Relaxed structures from a DFT study of an O vacancy near the interface of amorphous HfO2 on amorphous In3GaZn2O8

They can include metastable forms and reference structures, such as a clean host or a free molecule. Learned potentials proposed many of the starting structures, and made any amorphous part.

A periodic cell (Ga10Hf40In30O159Zn20, charge +2), relaxed in r2SCAN:
259
Lattice="11 0 0 0 11 0 0 0 26.6804" pbc="T T T"
O 4.355 5.726 0.349
In 1.732 9.235 0.273
O 5.076 0.007 0.525
O 3.482 8.248 0.744
Ga 0.844 4.076 0.752
O 10.519 5.39 0.938
In 9.636 1.827 0.963
Zn 5.077 1.879 1.065
O 0.415 7.778 1.149
Zn 6.912 7.383 1.432
O 6.996 5.293 1.451
O 7.423 9.643 1.489
O 8.86 7.335 1.604
In 9.611 9.389 1.809
In 1.887 0.944 1.949
O 0.579 2.604 1.924
O 0.696 10.209 1.912
O 1.944 5.037 2.008
In 4.873 9.496 1.959
In 3.662 6.499 2.126
Zn 7.215 0.427 2.235
In 8.879 5.265 2.349
O 3.563 2.16 2.378
Ga 0.732 6.442 2.42
O 9.223 0.406 2.505
O 6.39 2.265 2.545
Zn 5.907 4.118 2.476
O 9.12 3.197 2.778
O 5.396 7.602 2.784
O 3.134 10.411 2.929
Zn 3.01 3.776 3.273
O 2.116 7.316 3.332
O 4.581 5.011 3.51
O 5.799 10.702 3.542
O 10.516 5.898 3.693
In 1.545 9.243 3.692
Zn 4.274 0.882 3.77
O 10.268 9.085 3.917
Zn 7.731 2.412 3.981
In 10.959 3.4 3.967
O 0.642 1.297 4.271
O 7.896 5.64 4.258
In 9.938 0.117 4.537
In 5.794 6.584 4.666
In 9.262 7.374 4.703
O 1.85 3.845 4.809
O 8.01 0.69 5
O 7.305 8.094 4.956
In 6.637 9.95 5.318
O 3.506 1.395 5.417
O 7.039 3.103 5.695
O 9.774 3.675 5.654
O 3.858 6.916 5.703
O 1.852 9.29 5.754
Ga 8.08 4.657 5.861
In 2.62 5.257 6.112
In 1.541 1.311 6.173
O 6.319 5.512 6.38
O 4.734 9.728 6.363
Ga 3.352 8.479 6.504
O 10.693 0.068 6.561
O 9.952 7.953 6.599
Ga 4.244 0.462 6.817
Zn 5.473 3.629 6.865
In 7.594 1.448 6.99
Zn 0.354 9.222 6.988
O 7.384 10.373 7.242
O 0.979 5.534 7.335
O 5.524 1.611 7.419
O 3.779 4.272 7.499
O 8.816 5.346 7.487
In 10.549 3.993 7.65
O 2.709 0.401 7.822
O 0.837 2.311 7.928
Ga 9.225 7.062 7.977
O 9.057 2.352 8.108
Zn 6.467 6.059 8.183
O 2.796 8.152 8.273
In 10.337 0.647 8.553
Zn 1.53 6.684 8.742
O 6.321 4.114 8.811
O 7.615 7.558 8.806
O 0.499 9.723 8.957
In 6.912 9.663 9.087
Zn 2.124 2.052 9.345
Zn 5.363 1.376 9.407
O 10.567 7.097 9.376
In 2.688 9.958 9.391
In 4.286 4.544 9.526
O 4.859 10.444 9.64
O 7.22 1.277 9.719
O 8.936 10.101 9.704
In 8.005 3.398 9.761
O 10.057 4.273 9.809
O 5.29 6.444 9.816
O 3.962 2.536 9.893
O 2.553 5.858 10.235
Ga 10.267 8.887 10.174
O 10.396 1.178 10.534
O 2.323 0.536 10.705
Ga 9.812 5.914 10.795
In 7.024 7.067 11.033
O 6.443 9.049 11.107
O 1.63 3.032 11.166
O 8.027 5.276 11.189
In 3.886 7.19 11.169
In 8.442 0.625 11.253
O 9.123 7.71 11.313
O 3.238 9.1 11.499
In 10.601 3.021 11.62
Ga 5.006 10.148 11.593
Zn 0.769 0.365 11.794
O 8.501 2.721 11.786
In 3.553 1.987 11.934
O 0.05 9.488 11.856
O 4.029 4.175 12.052
In 1.999 4.852 12.089
O 5.403 0.902 12.234
O 10.875 5.32 12.196
O 5.442 6.766 12.58
Zn 8.047 4.234 12.937
In 1.476 8.431 12.94
O 8.109 10.62 13.004
O 10.837 1.437 13.138
O 2.609 6.661 13.113
In 9.205 8.789 13.124
Ga 4.976 5.109 13.295
O 2.619 1.015 13.557
O 5.125 9.829 13.591
O 6.38 4.081 13.795
O 1.202 3.941 13.935
O 10.774 7.578 13.894
O 7.763 7.679 14.04
Zn 5.919 8.079 14.015
Hf 6.338 0.411 14.236
O 9.227 4.597 14.412
Hf 10.987 5.622 14.4
Zn 3.396 10.445 14.429
Zn 9.795 0.694 14.717
Hf 1.185 2.046 14.692
O 2.33 8.783 14.782
O 4.309 5.305 15.019
O 5.223 1.921 15.091
O 8.06 0.459 15.375
O 0.497 10.895 15.351
Hf 3.196 7.015 15.472
Zn 8.283 6.727 15.587
O 10.434 2.403 15.653
O 4.969 7.976 15.692
Hf 5.839 3.901 15.793
O 1.499 5.943 15.822
O 5.808 10.714 16.114
O 2.462 2.393 16.217
O 10.011 5.972 16.253
O 3.094 10.756 16.343
O 7.504 2.819 16.377
Hf 9.277 3.874 16.44
O 6.951 5.466 16.386
Hf 1.353 9.743 16.721
Hf 4.355 1.215 16.871
O 7.679 7.956 17.054
Hf 5.852 8.946 17.245
Hf 7.83 0.944 17.333
O 4.66 3.404 17.341
O 2.558 7.823 17.328
O 10.837 8.29 17.394
O 0.158 4.12 17.575
Hf 0.66 6.404 17.684
O 9.52 10.698 17.651
Hf 2.041 3.318 17.923
O 9.257 2.096 18.249
O 8.652 4.665 18.209
O 5.973 1.279 18.291
Hf 7.101 6.03 18.368
O 5.337 7.392 18.444
Hf 9.072 8.821 18.351
O 4.527 9.915 18.538
O 7.258 10.054 18.516
O 1.301 10.684 18.497
O 3.378 1.876 18.68
O 2.2 5.188 18.716
O 0.905 2.151 19.128
Hf 10.499 0.576 19.256
O 6.002 4.81 19.34
Hf 10.073 3.695 19.449
Hf 3.633 8.159 19.408
Hf 5.259 3 19.459
O 10.698 5.877 19.506
O 8.369 7.205 19.502
O 1.513 7.728 19.757
O 10.034 9.505 20.005
Hf 2.52 0.68 20.114
Hf 5.928 10.716 20.061
O 6.848 2.421 20.502
O 4.538 1.044 20.734
O 9.838 1.96 20.715
O 8.722 4.512 20.729
Hf 1.55 5.789 20.66
O 3.649 6.574 20.663
O 2.738 9.716 20.751
O 5.106 9.05 20.926
O 0.652 0.195 21.022
O 0.502 4.004 21.046
O 4.309 3.691 21.145
Hf 9.31 6.354 21.165
Hf 0.722 9.08 21.215
O 7.366 10.661 21.395
O 2.314 1.936 21.728
O 0.121 6.984 21.889
Hf 7.513 3.471 21.999
Hf 0.329 2.151 22.101
O 8.043 7.616 22.107
Hf 4.421 5.494 22.233
O 6.434 5.192 22.396
O 2.279 5.641 22.549
Hf 3.925 9.134 22.616
Hf 4.166 2.154 22.668
Hf 8.222 9.528 22.689
O 1.981 8.563 22.837
O 10.237 9.402 22.811
O 4.207 0.035 23.126
O 8.881 5.37 23.09
O 6.208 2.354 23.256
O 8.915 2.611 23.288
O 4.823 7.362 23.285
O 4.05 4.053 23.633
O 0.613 0.675 23.736
O 0.455 3.257 23.827
Hf 7.276 6.581 23.817
Hf 1.367 6.864 23.846
O 7.286 8.641 24.286
O 8.628 10.918 24.28
O 3.229 1.84 24.574
Hf 9.738 4.207 24.557
Hf 7.533 1.706 24.696
Hf 10.523 10.25 24.71
O 6.146 0.185 24.935
O 10.949 5.905 24.926
O 3.765 9.192 24.87
O 5.772 5.788 25.015
O 2.818 6.296 25.069
Hf 4.139 0.116 25.27
Hf 1.186 1.898 25.276
O 0.596 8.498 25.255
O 8.064 3.505 25.509
O 8.42 6.253 25.51
Hf 3.877 4.303 25.608
Hf 4.501 7.37 25.606
Hf 7.293 9.883 26.087
O 10.855 0.572 26.218
O 10.614 3.125 26.21
O 9.303 9.146 26.238
O 5.326 3.137 26.338
O 2.188 3.499 26.306
Zn 6.779 4.684 26.32
Hf 10.043 7.11 26.37
O 2.392 0.293 26.511
O 6.046 8.288 26.58
O 7.928 0.961 26.674

A periodic cell (Ga10Hf40In30O159Zn20, charge +2), relaxed in HSE06:
259
Lattice="11 0 0 0 11 0 0 0 26.6804" pbc="T T T"
O 4.351 5.774 0.345
In 1.727 9.232 0.273
O 5.057 0.032 0.541
O 3.486 8.282 0.738
Ga 0.837 4.074 0.76
O 10.518 5.395 0.943
In 9.655 1.819 0.965
Zn 5.076 1.896 1.088
O 0.42 7.784 1.139
O 7.027 5.313 1.448
Zn 6.913 7.4 1.43
O 7.437 9.663 1.479
O 8.867 7.357 1.59
In 9.61 9.404 1.806
In 1.911 0.939 1.893
O 0.598 2.585 1.923
O 0.695 10.218 1.907
O 1.945 5.062 1.981
In 4.861 9.518 1.959
In 3.666 6.53 2.12
Zn 7.21 0.432 2.243
O 3.556 2.159 2.395
In 8.894 5.282 2.361
Ga 0.734 6.453 2.414
O 9.224 0.419 2.509
O 6.417 2.287 2.543
Zn 5.922 4.139 2.45
O 9.154 3.219 2.793
O 5.391 7.631 2.783
O 3.115 10.417 2.919
Zn 3.012 3.808 3.24
O 2.119 7.347 3.299
O 4.594 5.039 3.477
O 5.779 10.712 3.549
O 10.503 5.962 3.683
In 1.532 9.253 3.679
Zn 4.231 0.873 3.791
O 10.254 9.107 3.913
Zn 7.747 2.423 3.983
In 10.969 3.379 3.989
O 0.596 1.316 4.338
O 7.904 5.656 4.263
In 9.919 0.117 4.543
In 5.786 6.591 4.661
In 9.249 7.397 4.697
O 1.845 3.925 4.755
O 7.292 8.105 4.946
O 7.999 0.68 5.003
In 6.615 9.948 5.315
O 3.458 1.367 5.443
O 7.058 3.107 5.703
O 9.784 3.7 5.66
O 3.837 6.912 5.698
O 1.834 9.3 5.737
Ga 8.087 4.667 5.859
In 2.61 5.25 6.12
In 1.511 1.219 6.212
O 4.712 9.729 6.345
O 6.321 5.523 6.365
Ga 3.331 8.48 6.488
O 10.659 0.031 6.58
O 9.945 7.919 6.597
Ga 4.237 0.455 6.829
Zn 5.487 3.636 6.865
In 7.582 1.441 6.98
Zn 0.341 9.197 6.994
O 7.335 10.379 7.245
O 5.518 1.609 7.412
O 0.986 5.489 7.361
O 3.794 4.292 7.489
O 8.808 5.328 7.497
In 10.542 3.965 7.652
O 2.712 0.372 7.843
O 0.82 2.273 7.932
Ga 9.223 7.038 7.98
O 9.045 2.319 8.102
Zn 6.468 6.046 8.178
O 2.76 8.157 8.251
In 10.316 0.627 8.564
O 6.324 4.11 8.817
Zn 1.53 6.66 8.753
O 7.612 7.549 8.798
O 0.486 9.712 8.968
In 6.912 9.641 9.085
Zn 5.359 1.365 9.405
Zn 2.117 2.033 9.357
O 10.554 7.083 9.381
In 2.689 9.938 9.4
In 4.286 4.534 9.509
O 4.87 10.432 9.633
O 7.216 1.301 9.749
O 8.921 10.093 9.707
In 8.004 3.384 9.758
O 10.037 4.252 9.803
O 5.28 6.425 9.823
O 3.959 2.539 9.898
O 2.569 5.833 10.235
Ga 10.256 8.878 10.176
O 10.382 1.156 10.539
O 2.329 0.515 10.711
Ga 9.801 5.896 10.794
In 7.011 7.047 11.018
O 6.434 9.021 11.093
O 1.616 3.015 11.163
O 8.022 5.273 11.188
In 3.884 7.159 11.186
In 8.433 0.625 11.255
O 9.111 7.699 11.305
O 3.257 9.073 11.479
In 10.598 3.001 11.61
Ga 5.008 10.13 11.585
Zn 0.763 0.348 11.79
O 8.512 2.719 11.783
In 3.555 1.973 11.93
O 0.057 9.461 11.856
O 4.008 4.147 12.084
In 1.994 4.827 12.078
O 5.391 0.88 12.229
O 10.874 5.298 12.182
O 5.441 6.74 12.58
Zn 8.037 4.22 12.938
In 1.461 8.397 12.942
O 8.118 10.606 12.991
O 10.851 1.436 13.138
O 2.6 6.649 13.073
In 9.191 8.767 13.107
Ga 4.96 5.093 13.308
O 2.632 1.02 13.555
O 5.133 9.825 13.591
O 6.37 4.074 13.802
O 1.207 3.94 13.928
O 10.758 7.559 13.874
Zn 5.914 8.065 14.008
O 7.764 7.699 14.062
Hf 6.343 0.4 14.236
O 9.224 4.594 14.412
Hf 10.983 5.605 14.387
Zn 3.394 10.438 14.425
Zn 9.809 0.706 14.734
Hf 1.198 2.042 14.686
O 2.327 8.771 14.763
O 4.314 5.312 15.032
O 5.236 1.909 15.097
O 8.063 0.465 15.367
O 0.513 10.904 15.367
Hf 3.196 7.02 15.488
O 10.449 2.417 15.647
Zn 8.284 6.727 15.595
O 4.968 7.978 15.694
Hf 5.848 3.897 15.799
O 1.495 5.947 15.804
O 5.825 10.714 16.123
O 2.465 2.386 16.221
O 10.019 5.962 16.243
O 3.107 10.746 16.341
O 7.51 2.816 16.383
Hf 9.281 3.871 16.443
O 6.959 5.458 16.395
Hf 1.364 9.745 16.73
Hf 4.361 1.216 16.873
O 7.682 7.947 17.074
Hf 5.856 8.941 17.247
Hf 7.828 0.94 17.329
O 4.67 3.385 17.338
O 2.547 7.821 17.317
O 10.837 8.287 17.4
O 0.16 4.122 17.577
Hf 0.653 6.393 17.667
O 9.511 10.699 17.66
Hf 2.04 3.315 17.921
O 9.265 2.096 18.242
O 8.666 4.671 18.208
O 5.977 1.274 18.302
Hf 7.11 6.029 18.373
O 5.345 7.393 18.448
Hf 9.076 8.822 18.362
O 4.535 9.905 18.542
O 7.256 10.049 18.515
O 1.302 10.691 18.497
O 3.383 1.884 18.684
O 2.193 5.188 18.703
O 0.912 2.154 19.129
Hf 10.503 0.582 19.254
O 6.005 4.8 19.32
Hf 10.077 3.697 19.449
Hf 3.656 8.158 19.437
Hf 5.266 2.995 19.468
O 10.709 5.886 19.507
O 8.377 7.206 19.51
O 1.541 7.737 19.776
O 10.046 9.514 20.004
Hf 2.52 0.691 20.118
Hf 5.922 10.709 20.056
O 6.85 2.431 20.515
O 4.54 1.044 20.733
O 9.85 1.966 20.709
O 8.724 4.515 20.725
Hf 1.558 5.798 20.654
O 3.657 6.552 20.661
O 2.74 9.732 20.762
O 5.092 9.041 20.925
O 0.657 0.206 21.017
O 0.504 4.012 21.04
O 4.331 3.692 21.163
Hf 9.322 6.351 21.164
Hf 0.731 9.089 21.216
O 7.356 10.636 21.389
O 2.321 1.944 21.731
O 0.131 6.99 21.886
Hf 7.512 3.488 22.006
Hf 0.336 2.163 22.096
O 8.065 7.614 22.115
Hf 4.418 5.497 22.252
O 6.434 5.208 22.402
O 2.28 5.648 22.547
Hf 3.923 9.149 22.626
Hf 4.175 2.16 22.676
Hf 8.231 9.526 22.686
O 1.984 8.57 22.839
O 10.245 9.408 22.811
O 4.225 0.047 23.134
O 8.881 5.363 23.081
O 6.216 2.362 23.265
O 8.913 2.622 23.29
O 4.815 7.376 23.282
O 4.055 4.054 23.65
O 0.61 0.69 23.729
O 0.444 3.263 23.828
Hf 7.287 6.584 23.815
Hf 1.369 6.871 23.841
O 7.302 8.643 24.282
O 8.635 10.914 24.272
O 3.228 1.835 24.579
Hf 9.732 4.223 24.567
Hf 7.552 1.708 24.689
Hf 10.534 10.258 24.704
O 10.956 5.917 24.927
O 3.773 9.207 24.859
O 6.157 0.199 24.955
O 5.777 5.814 25.016
O 2.83 6.311 25.059
Hf 4.148 0.125 25.276
Hf 1.184 1.916 25.263
O 0.606 8.511 25.254
O 8.054 3.511 25.496
O 8.441 6.24 25.494
Hf 3.861 4.342 25.619
Hf 4.511 7.395 25.604
Hf 7.316 9.892 26.081
O 10.865 0.586 26.205
O 10.607 3.132 26.218
O 9.32 9.155 26.234
O 2.178 3.512 26.3
Zn 6.779 4.694 26.319
O 5.293 3.199 26.4
Hf 10.046 7.116 26.377
O 2.389 0.281 26.505
O 6.055 8.313 26.573
O 7.959 0.969 26.659

A periodic cell (Ga10Hf40In30O159Zn20), relaxed in HSE06:
259
Lattice="11 0 0 0 11 0 0 0 26.6804" pbc="T T T"
O 4.337 5.78 0.327
In 1.71 9.239 0.28
O 5.032 0.038 0.54
O 3.477 8.289 0.718
Ga 0.827 4.079 0.758
O 10.505 5.397 0.932
In 9.643 1.822 0.97
Zn 5.067 1.9 1.103
O 0.403 7.786 1.127
O 7.029 5.314 1.442
Zn 6.899 7.402 1.421
O 8.852 7.36 1.548
O 7.428 9.672 1.468
In 9.6 9.389 1.827
In 1.899 0.943 1.921
O 0.593 2.586 1.914
O 0.688 10.215 1.916
O 1.933 5.066 1.979
In 4.845 9.526 1.963
In 3.657 6.527 2.107
Zn 7.212 0.42 2.291
O 3.547 2.17 2.416
In 8.894 5.304 2.379
Ga 0.728 6.466 2.415
O 9.225 0.414 2.506
O 6.432 2.289 2.531
Zn 5.939 4.141 2.464
O 9.163 3.229 2.787
O 5.376 7.635 2.757
O 3.102 10.416 2.928
Zn 3.016 3.823 3.287
O 2.119 7.371 3.268
O 4.596 5.047 3.45
O 5.77 10.714 3.549
O 10.493 5.995 3.678
In 1.518 9.258 3.716
Zn 4.22 0.866 3.811
O 10.242 9.1 3.926
Zn 7.765 2.434 3.987
In 10.982 3.385 4.004
O 0.61 1.318 4.333
O 7.902 5.662 4.261
In 9.923 0.117 4.562
In 5.766 6.611 4.659
O 1.833 4.003 4.775
In 9.241 7.388 4.797
O 7.272 8.127 4.882
O 8.003 0.692 4.993
In 6.623 9.963 5.338
O 3.444 1.373 5.447
O 7.092 3.109 5.694
O 9.822 3.746 5.665
O 3.818 6.93 5.682
O 1.813 9.282 5.765
Ga 8.095 4.683 5.874
In 1.504 1.208 6.242
In 2.578 5.298 6.211
O 6.287 5.508 6.323
O 4.703 9.745 6.31
Ga 3.333 8.487 6.517
O 10.661 0.031 6.578
O 9.91 7.882 6.671
Ga 4.238 0.464 6.838
Zn 5.492 3.628 6.822
In 7.601 1.462 7.017
Zn 0.296 9.161 7.028
O 7.358 10.405 7.239
O 5.527 1.615 7.387
O 3.797 4.246 7.456
O 8.777 5.351 7.491
O 1.012 5.59 7.515
In 10.563 4.023 7.674
O 2.721 0.362 7.847
O 0.847 2.303 7.926
O 9.089 2.348 8.095
Zn 6.517 6.051 8.126
Ga 9.333 7.015 8.22
O 2.83 8.148 8.279
In 10.322 0.621 8.585
O 7.524 7.594 8.75
O 6.364 4.087 8.759
Zn 1.552 6.715 8.993
O 0.515 9.752 8.956
In 6.972 9.641 9.092
Zn 5.399 1.358 9.403
Zn 2.114 2.031 9.382
In 2.71 9.923 9.414
In 4.348 4.485 9.467
O 4.913 10.432 9.609
O 7.26 1.309 9.696
In 8.059 3.452 9.747
O 8.984 10.101 9.726
O 10.133 4.293 9.791
O 5.332 6.375 9.803
O 3.983 2.508 9.893
O 2.739 5.673 10.255
Ga 10.388 8.873 10.251
O 10.417 1.202 10.54
O 0.652 7.419 10.645
O 2.34 0.492 10.725
Ga 9.983 6.029 10.738
In 7.068 7.034 10.921
In 3.938 7.13 11.142
O 6.462 9.008 11.113
In 8.467 0.641 11.234
O 1.636 2.975 11.19
O 8.106 5.284 11.16
O 9.104 7.736 11.28
O 3.328 9.043 11.44
In 10.595 3.045 11.597
Ga 5.028 10.104 11.557
Zn 0.782 0.399 11.845
O 8.5 2.729 11.753
In 3.562 1.948 11.933
O 10.909 9.643 12.018
In 2.03 4.793 12.09
O 5.389 0.861 12.222
O 4.022 4.051 12.168
O 10.856 5.183 12.214
O 5.479 6.706 12.561
In 1.334 8.213 12.668
Zn 8.049 4.264 12.884
O 8.041 10.671 12.982
O 2.644 6.59 13.117
In 9.162 8.809 13.089
O 10.813 1.508 13.158
Ga 4.98 5.075 13.3
O 2.591 0.998 13.546
O 5.114 9.815 13.59
O 6.406 4.077 13.811
O 10.704 7.467 13.817
O 1.245 3.927 13.966
Zn 5.893 8.048 13.969
O 7.757 7.816 14.146
Hf 6.327 0.38 14.192
Zn 3.302 10.349 14.326
O 9.178 4.6 14.431
Hf 10.963 5.56 14.372
O 2.204 8.732 14.614
Zn 9.776 0.748 14.706
Hf 1.183 2.034 14.68
O 4.323 5.306 15.026
O 5.22 1.906 15.089
Hf 3.13 7.014 15.347
O 8.048 0.464 15.365
O 0.472 10.943 15.391
Zn 8.293 6.722 15.576
O 10.435 2.444 15.663
O 4.902 7.975 15.657
Hf 5.828 3.89 15.778
O 1.484 5.919 15.808
O 5.828 10.718 16.133
O 2.461 2.357 16.229
O 10.008 5.954 16.259
O 3.099 10.704 16.28
O 7.484 2.807 16.404
Hf 9.249 3.872 16.441
O 6.966 5.44 16.388
Hf 1.349 9.733 16.674
Hf 4.332 1.194 16.833
O 7.639 7.922 17.082
Hf 5.812 8.92 17.198
Hf 7.792 0.923 17.309
O 4.655 3.377 17.335
O 2.485 7.83 17.255
O 10.793 8.286 17.385
O 0.143 4.114 17.592
Hf 0.648 6.41 17.637
O 9.471 10.685 17.662
Hf 2.024 3.311 17.906
O 9.247 2.078 18.246
O 8.642 4.659 18.225
O 5.944 1.258 18.3
Hf 9.04 8.81 18.348
Hf 7.086 6.019 18.354
O 5.304 7.381 18.427
O 4.499 9.891 18.518
O 7.22 10.026 18.507
O 1.282 10.675 18.471
O 3.363 1.877 18.672
O 2.185 5.181 18.706
O 0.9 2.139 19.123
Hf 10.486 0.569 19.228
O 5.981 4.796 19.317
Hf 5.242 2.984 19.44
Hf 10.062 3.682 19.436
Hf 3.626 8.148 19.397
O 10.694 5.882 19.506
O 8.35 7.19 19.506
O 1.517 7.729 19.755
O 10.019 9.496 19.999
Hf 5.897 10.694 20.025
Hf 2.497 0.679 20.09
O 6.828 2.429 20.504
Hf 1.538 5.788 20.634
O 4.518 1.032 20.72
O 9.838 1.949 20.704
O 8.722 4.5 20.735
O 3.635 6.556 20.654
O 2.719 9.722 20.744
O 5.068 9.028 20.901
O 0.639 0.193 21.002
O 0.494 3.999 21.034
Hf 9.309 6.343 21.143
O 4.31 3.684 21.15
Hf 0.712 9.081 21.194
O 7.322 10.625 21.378
O 2.305 1.928 21.717
O 0.114 6.988 21.881
Hf 7.487 3.482 21.991
Hf 0.323 2.153 22.08
O 8.054 7.611 22.104
Hf 4.398 5.491 22.23
O 6.417 5.207 22.39
O 2.263 5.641 22.534
Hf 3.908 9.144 22.601
Hf 4.157 2.148 22.656
Hf 8.219 9.525 22.668
O 1.97 8.567 22.824
O 10.233 9.407 22.802
O 4.212 0.04 23.123
O 8.867 5.367 23.077
O 6.196 2.355 23.257
O 8.89 2.621 23.28
O 4.801 7.374 23.267
O 4.039 4.049 23.637
O 0.599 0.686 23.723
O 0.422 3.255 23.817
Hf 7.274 6.585 23.801
Hf 1.354 6.87 23.825
O 7.291 8.645 24.266
O 8.621 10.915 24.253
O 3.211 1.828 24.567
Hf 9.716 4.222 24.556
Hf 7.538 1.707 24.679
Hf 10.52 10.254 24.696
O 3.76 9.208 24.844
O 10.943 5.915 24.914
O 6.141 0.198 24.953
O 5.765 5.812 25.006
O 2.818 6.313 25.041
O 0.598 8.513 25.245
Hf 4.131 0.122 25.271
Hf 1.167 1.913 25.26
O 8.033 3.515 25.482
O 8.426 6.244 25.48
Hf 3.85 4.344 25.605
Hf 4.497 7.4 25.591
Hf 7.313 9.896 26.076
O 10.851 0.582 26.196
O 10.591 3.13 26.212
O 9.31 9.158 26.218
O 2.161 3.522 26.282
Zn 6.765 4.697 26.317
O 5.272 3.198 26.398
Hf 10.031 7.118 26.369
O 2.375 0.289 26.507
O 7.959 0.972 26.637
O 6.049 8.314 26.553
